Relaxed structures from a DFT study of NH2 adsorbed on bare monoclinic ZrO2(-111)

They can include metastable forms and reference structures, such as a clean host or a free molecule. Learned potentials proposed many of the starting structures, and made any amorphous part.

A slab (H2NO72Zr36, net moment 1 μB), relaxed in r2SCAN+rVV10 with the first 36 atoms held:
111
Lattice="11.9703 0 0 -4.9808 11.1149 0 0 0 26" pbc="T T F"
O 8.003 3.232 5
O 2.352 6.937 5
O -3.298 10.642 5
O 10.682 0.442 5.446
O 5.032 4.147 5.446
O -0.619 7.852 5.446
O 4.436 0.532 5.537
O -1.214 4.237 5.537
O 5.106 7.942 5.537
O 8.232 0.659 5.926
Zr 9.528 2.347 5.899
O 2.582 4.364 5.926
Zr 3.877 6.052 5.899
O -3.069 8.069 5.926
Zr -1.773 9.757 5.899
O 1.8 2.027 6.142
O 8.12 5.732 6.142
O 2.47 9.437 6.142
Zr 3.832 2.599 6.155
Zr -1.819 6.304 6.155
Zr 4.501 10.009 6.155
Zr 6.307 0.128 6.431
Zr 0.589 0.353 6.428
Zr 0.657 3.833 6.431
Zr 6.909 4.058 6.428
Zr 6.976 7.538 6.431
Zr 1.258 7.763 6.428
O 5.876 2.143 6.948
O 0.226 5.848 6.948
O 6.546 9.553 6.948
O -0.562 2.257 7.149
O 5.758 5.962 7.149
O 0.108 9.667 7.149
O 8.593 3.098 7.498
O 2.943 6.803 7.498
O -2.708 10.508 7.498
O 3.771 2.965 8.139
O -1.875 6.66 8.139
O 4.45 10.375 8.136
O 6.692 0.215 8.51
O 1.05 3.92 8.514
O 7.364 7.626 8.509
O 0.245 0.307 8.741
O 6.563 4.013 8.735
O 0.909 7.709 8.741
Zr -0.104 5.768 9.049
Zr 6.212 9.479 9.048
Zr 5.529 2.078 9.061
O 4.246 0.468 9.192
O -1.4 4.179 9.193
O 4.916 7.888 9.184
Zr -0.272 2.298 9.289
Zr 6.04 5.998 9.287
Zr 0.391 9.704 9.285
Zr 8.619 3.61 9.513
Zr 2.967 7.317 9.513
Zr -2.682 11.02 9.519
O 9.748 1.723 9.613
O 4.094 5.436 9.62
O -1.563 9.129 9.607
Zr 8.449 0.129 9.747
Zr 2.823 3.822 9.786
Zr -2.851 7.537 9.754
O 1.779 1.897 10.088
O 8.093 5.598 10.075
O 2.446 9.308 10.06
O 7.306 1.981 10.285
O 1.647 5.676 10.306
O -4.008 9.386 10.297
O 4.556 2.925 10.667
O -1.093 6.636 10.673
O 5.23 10.341 10.673
O -0.242 2.834 11.309
O 6.079 6.562 11.301
O 0.415 10.219 11.306
O 3.247 7.371 11.647
O 8.919 3.649 11.653
O -2.399 11.046 11.652
O 8.111 0.059 11.85
O 2.495 3.768 11.913
O -3.191 7.466 11.862
Zr 1.434 1.847 12.379
Zr 7.681 2.072 12.355
Zr 7.744 5.547 12.358
Zr 2.009 5.796 12.377
Zr 2.1 9.264 12.366
Zr -3.62 9.48 12.373
O 0.215 0.179 12.634
O 6.539 3.875 12.553
O 0.874 7.593 12.64
Zr 5.177 10.727 12.649
Zr 4.508 3.269 12.747
Zr -1.156 7.01 12.652
O 5.762 1.533 12.886
Zr -1.19 3.559 12.906
O 0.099 5.257 12.918
Zr 5.12 7.292 12.89
O 6.44 8.962 12.937
Zr -0.524 10.952 12.909
O 9.552 1.668 13.267
O 3.854 5.496 13.319
O -1.752 9.075 13.278
O 3.296 1.702 13.379
O -2.361 5.462 13.364
O 3.977 9.179 13.356
O 0.331 2.663 13.809
O 6.604 6.317 13.814
O 1.007 10.071 13.805
N 4.947 3.99 14.896
H 5.643 4.745 14.933
H 4.345 4.043 15.715

A slab (H2NO72Zr36, net moment 1 μB), relaxed in r2SCAN+rVV10 with the first 36 atoms held:
111
Lattice="11.9703 0 0 -4.9808 11.1149 0 0 0 26" pbc="T T F"
O 8.003 3.232 5
O 2.352 6.937 5
O -3.298 10.642 5
O 10.682 0.442 5.446
O 5.032 4.147 5.446
O -0.619 7.852 5.446
O 4.436 0.532 5.537
O -1.214 4.237 5.537
O 5.106 7.942 5.537
O 8.232 0.659 5.926
Zr 9.528 2.347 5.899
O 2.582 4.364 5.926
Zr 3.877 6.052 5.899
O -3.069 8.069 5.926
Zr -1.773 9.757 5.899
O 1.8 2.027 6.142
O 8.12 5.732 6.142
O 2.47 9.437 6.142
Zr 3.832 2.599 6.155
Zr -1.819 6.304 6.155
Zr 4.501 10.009 6.155
Zr 6.307 0.128 6.431
Zr 0.589 0.353 6.428
Zr 0.657 3.833 6.431
Zr 6.909 4.058 6.428
Zr 6.976 7.538 6.431
Zr 1.258 7.763 6.428
O 5.876 2.143 6.948
O 0.226 5.848 6.948
O 6.546 9.553 6.948
O -0.562 2.257 7.149
O 5.758 5.962 7.149
O 0.108 9.667 7.149
O 8.593 3.098 7.498
O 2.943 6.803 7.498
O -2.708 10.508 7.498
O 3.771 2.953 8.14
O -1.883 6.648 8.134
O 4.44 10.349 8.142
O 6.692 0.208 8.514
O 1.04 3.909 8.511
O 7.357 7.626 8.508
O 0.244 0.301 8.736
O 6.562 4.005 8.736
O 0.912 7.714 8.731
Zr 5.538 2.069 9.048
Zr -0.1 5.771 9.053
Zr 6.207 9.473 9.051
O 4.256 0.472 9.222
O -1.389 4.174 9.249
O 4.921 7.879 9.234
Zr -0.278 2.281 9.29
Zr 6.046 5.992 9.287
Zr 0.392 9.694 9.291
Zr 8.617 3.601 9.514
Zr 2.958 7.294 9.528
Zr -2.683 11.018 9.513
O 9.726 1.713 9.573
O 4.096 5.423 9.601
O -1.571 9.143 9.582
Zr -2.853 7.54 9.749
Zr 8.447 0.118 9.761
Zr 2.792 3.842 9.769
O 1.783 1.895 10.083
O 8.106 5.591 10.069
O 2.447 9.285 10.088
O 7.295 1.973 10.3
O 1.651 5.683 10.284
O -4.005 9.39 10.299
O -1.081 6.709 10.633
O 4.566 2.95 10.664
O 5.248 10.371 10.674
O -0.296 2.659 11.329
O 6.08 6.489 11.311
O 0.396 10.151 11.328
O 8.903 3.628 11.657
O 3.231 7.321 11.694
O -2.411 11.057 11.659
O 8.107 0.033 11.861
O 2.458 3.751 11.875
O -3.181 7.454 11.857
Zr 1.437 1.82 12.375
Zr 7.682 2.048 12.379
Zr 7.755 5.535 12.385
Zr 2.095 9.226 12.393
Zr -3.612 9.475 12.382
Zr 2.035 5.758 12.462
Zr 4.522 3.283 12.644
O 0.018 5.191 12.609
Zr -1.15 6.977 12.621
O 6.559 3.853 12.686
Zr 5.179 10.702 12.658
O 0.236 0.159 12.755
O 0.882 7.542 12.759
O 5.756 1.513 12.867
Zr -1.209 3.537 12.878
Zr 5.15 7.25 12.898
O 6.426 8.937 12.857
Zr -0.523 10.94 12.919
O 4.019 5.328 13.231
O 9.543 1.642 13.287
O -1.757 9.082 13.28
O 3.305 1.742 13.379
O -2.346 5.448 13.385
O 3.982 9.155 13.368
O 0.367 2.737 13.823
O 6.678 6.38 13.811
O 1.009 10.072 13.82
N 1.805 5.07 14.646
H 1.396 4.119 14.7
H 2.128 5.381 15.559

A slab (H2NO72Zr36, net moment 1 μB), relaxed in r2SCAN+rVV10 with the first 36 atoms held:
111
Lattice="11.9703 0 0 -4.9808 11.1149 0 0 0 26" pbc="T T F"
O 8.003 3.232 5
O 2.352 6.937 5
O -3.298 10.642 5
O 10.682 0.442 5.446
O 5.032 4.147 5.446
O -0.619 7.852 5.446
O 4.436 0.532 5.537
O -1.214 4.237 5.537
O 5.106 7.942 5.537
O 8.232 0.659 5.926
Zr 9.528 2.347 5.899
O 2.582 4.364 5.926
Zr 3.877 6.052 5.899
O -3.069 8.069 5.926
Zr -1.773 9.757 5.899
O 1.8 2.027 6.142
O 8.12 5.732 6.142
O 2.47 9.437 6.142
Zr 3.832 2.599 6.155
Zr -1.819 6.304 6.155
Zr 4.501 10.009 6.155
Zr 6.307 0.128 6.431
Zr 0.589 0.353 6.428
Zr 0.657 3.833 6.431
Zr 6.909 4.058 6.428
Zr 6.976 7.538 6.431
Zr 1.258 7.763 6.428
O 5.876 2.143 6.948
O 0.226 5.848 6.948
O 6.546 9.553 6.948
O -0.562 2.257 7.149
O 5.758 5.962 7.149
O 0.108 9.667 7.149
O 8.593 3.098 7.498
O 2.943 6.803 7.498
O -2.708 10.508 7.498
O 3.779 2.954 8.139
O -1.883 6.665 8.143
O 4.445 10.37 8.135
O 6.694 0.213 8.517
O 1.044 3.928 8.508
O 7.37 7.618 8.516
O 0.232 0.303 8.737
O 6.569 4.011 8.741
O 0.919 7.724 8.739
Zr 5.542 2.061 9.05
Zr -0.117 5.786 9.038
Zr 6.232 9.473 9.06
O 4.251 0.473 9.225
O -1.404 4.179 9.191
O 4.927 7.876 9.188
Zr -0.275 2.297 9.283
Zr 6.051 5.997 9.289
Zr 0.373 9.717 9.333
Zr 8.62 3.612 9.524
Zr 2.976 7.304 9.489
Zr -2.705 10.998 9.514
O 9.747 1.721 9.623
O 4.095 5.427 9.602
O -1.571 9.131 9.576
Zr 8.457 0.133 9.741
Zr 2.798 3.837 9.746
Zr -2.865 7.561 9.798
O 1.778 1.895 10.058
O 8.104 5.596 10.095
O 2.458 9.295 10.082
O 7.295 1.975 10.305
O 1.652 5.703 10.291
O -4.001 9.393 10.309
O 4.583 2.949 10.671
O -1.074 6.66 10.657
O 5.197 10.307 10.656
O -0.236 2.86 11.29
O 6.075 6.516 11.316
O 0.416 10.151 11.361
O 3.267 7.366 11.635
O -2.353 11.055 11.626
O 8.903 3.629 11.664
O 2.474 3.78 11.834
O 8.108 0.038 11.858
O -3.2 7.467 11.907
Zr 1.427 1.856 12.33
Zr 2.158 9.198 12.258
O 0.188 0.202 12.433
Zr 7.678 2.034 12.387
Zr 7.78 5.541 12.379
Zr 2.067 5.777 12.372
Zr -3.555 9.522 12.535
Zr 4.526 3.335 12.638
Zr -1.093 6.958 12.634
Zr 5.197 10.72 12.623
O 6.551 3.84 12.678
O 0.978 7.593 12.8
Zr -1.186 3.542 12.902
O 0.16 5.216 12.873
Zr 5.176 7.279 12.915
O 5.787 1.432 12.988
O 6.461 8.985 12.962
Zr -0.711 10.989 12.975
O -1.475 8.916 13.06
O 9.562 1.647 13.26
O 3.319 1.835 13.295
O 3.933 5.372 13.255
O 3.977 9.156 13.331
O -2.32 5.417 13.366
O 0.332 2.617 13.792
O 6.673 6.363 13.812
O 1.012 10.103 13.919
N -2.648 10.611 14.33
H 1.886 0.266 14.823
H -2.397 9.917 15.029
